Relaxed structures: I41/amd ZrSiO4(100) on F-43m AlSb(110)

2 cells of ZrSiO4(100) on 3 of AlSb(110), with [001] along [001]; the film is strained by +2.9% and −1.0% in the plane and −0.7% along its normal. The learned potential PET-MAD placed the film on the substrate, for up to three pairs of terminations. DFT then relaxed up to 6 Å on each side of the interface, with the rest of the substrate held and the rest of the film rigid, and the same atoms of each slab alone.

The strained slab of I41/amd ZrSiO4(100) alone (96 O, 24 Si and 24 Zr atoms), relaxed in r2SCAN+rVV10:
144
Lattice="0 6.1652 0 -13.0783 0 0 0 0 32" pbc="T T F"
O -12.518 4.675 6.658
O -5.978 4.675 6.658
O -9.248 5.638 6.659
O -2.709 5.638 6.659
O -11.335 0.897 7.682
O -7.161 0.897 7.681
O -4.796 0.897 7.682
O -0.622 0.897 7.681
O -10.431 3.252 7.682
O -8.066 3.251 7.682
O -3.892 3.252 7.682
O -1.527 3.251 7.682
Si -9.248 4.41 7.701
Si -2.709 4.41 7.701
Si -12.518 5.904 7.7
Si -5.979 5.904 7.7
Zr -9.248 1.205 7.849
Zr -2.709 1.205 7.849
Zr -12.518 2.944 7.848
Zr -5.979 2.944 7.848
O -12.518 4.904 9.042
O -5.979 4.904 9.042
O -9.247 5.411 9.042
O -2.708 5.411 9.042
O -9.248 1.719 9.868
O -2.709 1.72 9.868
O -12.518 2.43 9.867
O -5.979 2.43 9.867
O -11.304 0.224 11.079
O -7.192 0.227 11.081
O -4.765 0.224 11.079
O -0.653 0.227 11.081
Si -12.517 1.316 11.076
Si -5.977 1.316 11.076
Si -9.248 2.834 11.077
Si -2.709 2.834 11.077
O -10.461 3.925 11.079
O -8.034 3.923 11.081
O -3.922 3.925 11.079
O -1.494 3.923 11.081
Zr -12.517 4.407 11.081
Zr -5.978 4.407 11.081
Zr -9.248 5.907 11.081
Zr -2.709 5.907 11.081
O -9.252 1.753 12.293
O -2.713 1.753 12.293
O -12.512 2.397 12.292
O -5.973 2.397 12.292
O -12.519 4.835 13.145
O -5.979 4.835 13.145
O -9.248 5.481 13.146
O -2.709 5.481 13.146
O -11.307 0.858 14.362
O -7.184 0.856 14.359
O -4.767 0.858 14.362
O -0.645 0.856 14.359
Zr -9.247 1.305 14.36
Zr -2.708 1.305 14.36
Zr -12.519 2.843 14.36
Zr -5.98 2.843 14.36
O -10.459 3.291 14.363
O -8.042 3.296 14.357
O -3.919 3.291 14.363
O -1.502 3.296 14.357
Si -9.25 4.39 14.359
Si -2.711 4.39 14.359
Si -12.515 5.926 14.36
Si -5.976 5.926 14.36
O -12.522 4.836 15.574
O -5.982 4.836 15.574
O -9.242 5.48 15.573
O -2.703 5.48 15.573
O -9.249 1.752 16.427
O -2.71 1.752 16.427
O -12.517 2.398 16.427
O -5.978 2.398 16.427
O -11.311 0.213 17.638
O -7.189 0.209 17.644
O -4.772 0.213 17.638
O -0.65 0.209 17.644
Si -12.519 1.307 17.641
Si -5.98 1.307 17.641
Si -9.246 2.843 17.641
Si -2.707 2.843 17.641
O -10.454 3.938 17.64
O -8.037 3.94 17.643
O -3.915 3.938 17.64
O -1.498 3.94 17.643
Zr -12.516 4.388 17.642
Zr -5.977 4.388 17.642
Zr -9.25 5.926 17.642
Zr -2.711 5.926 17.642
O -9.252 1.753 18.856
O -2.713 1.753 18.856
O -12.512 2.397 18.855
O -5.973 2.397 18.855
O -12.519 4.835 19.708
O -5.979 4.835 19.708
O -9.248 5.481 19.708
O -2.709 5.481 19.708
O -11.306 0.843 20.92
O -7.19 0.843 20.919
O -4.767 0.843 20.92
O -0.651 0.843 20.919
Zr -9.248 1.326 20.922
Zr -2.709 1.326 20.922
Zr -12.518 2.823 20.921
Zr -5.979 2.823 20.921
O -10.461 3.308 20.921
O -8.037 3.307 20.918
O -3.922 3.308 20.921
O -1.498 3.307 20.918
Si -9.248 4.399 20.923
Si -2.709 4.399 20.923
Si -12.518 5.915 20.924
Si -5.979 5.915 20.924
O -12.52 4.802 22.133
O -5.981 4.802 22.133
O -9.248 5.512 22.132
O -2.709 5.512 22.132
O -9.246 1.818 22.96
O -2.707 1.818 22.96
O -12.521 2.332 22.961
O -5.982 2.332 22.961
Zr -12.518 4.28 24.148
Zr -5.979 4.28 24.148
Zr -9.249 6.027 24.149
Zr -2.71 6.027 24.149
O -11.335 0.168 24.32
O -7.164 0.17 24.325
O -4.796 0.168 24.32
O -0.625 0.17 24.325
Si -12.518 1.326 24.305
Si -5.979 1.326 24.305
Si -9.249 2.82 24.307
Si -2.71 2.82 24.307
O -10.432 3.98 24.325
O -8.065 3.978 24.326
O -3.893 3.98 24.325
O -1.526 3.978 24.326
O -9.25 1.595 25.348
O -2.711 1.595 25.348
O -12.518 2.551 25.348
O -5.979 2.551 25.348
